Relaxed point defects in La6SbBr8 (R-3)

Each is one defect in a periodic cell, named by the atoms that it adds and removes. Nearby atoms may have rearranged, and its site needn't be the most stable one. Unless it was free, the lattice is the bulk crystal's, which may come from another functional.

One Br vacancy (Br31La24Sb4), relaxed in r2SCAN+rVV10:
59
Lattice="-7.4464 -4.2992 10.1556 0 8.5983 10.1556 -7.4464 4.2992 -10.1556" pbc="T T T"
Br -6.274 2.144 -3.614
Br -9.899 4.361 -3.614
Br -6.166 6.392 -3.614
La -8.738 2.211 -1.739
La -4.992 4.224 -1.739
La -8.609 6.462 -1.739
Br -11.127 2.169 -0.014
Br -3.761 2.177 -0.014
Br -7.451 8.552 -0.014
La -2.565 0.126 1.743
La -13.501 2.158 1.743
La -6.146 2.209 1.721
La -9.907 4.217 1.721
La -6.287 6.471 1.721
La -6.273 10.613 1.743
La -9.981 0.132 1.757
La -2.57 4.188 1.757
La -9.788 8.577 1.757
Br -5.042 -0.048 3.544
Br -12.413 4.39 3.544
Br -4.884 8.555 3.544
Br -12.466 -0.08 3.554
Br -1.144 2.141 3.554
Br -8.61 2.157 3.598
Br -5.009 4.363 3.598
Br -8.72 6.378 3.598
Br -8.729 10.836 3.554
Br -6.292 -2.174 6.576
Br -9.937 0.093 6.597
Br -6.13 2.083 6.572
Br -2.559 4.245 6.597
Br -10.023 4.267 6.572
Br -13.629 6.536 6.576
Br -6.186 6.547 6.572
Br -2.417 8.535 6.576
Br -9.843 8.559 6.597
La -8.825 -2.131 8.393
La -4.884 -0.113 8.386
La -8.609 2.245 8.386
La -12.549 4.286 8.386
La -5.086 4.319 8.386
La -8.644 6.333 8.386
La -1.188 6.32 8.393
La -12.326 8.709 8.393
La -4.907 8.724 8.386
Sb -11.158 2.159 10.148
Sb -3.737 2.155 10.148
Br -7.446 4.299 10.149
Sb -7.444 8.584 10.148
Br -7.447 -0.002 10.155
Br -3.721 6.45 10.155
Br -11.172 6.45 10.155
La -6.281 2.249 11.916
La -9.804 4.315 11.916
La -6.254 6.333 11.916
Br -8.756 2.075 13.732
Br -4.866 4.277 13.732
Br -8.718 6.545 13.732
Sb -7.446 4.299 20.299
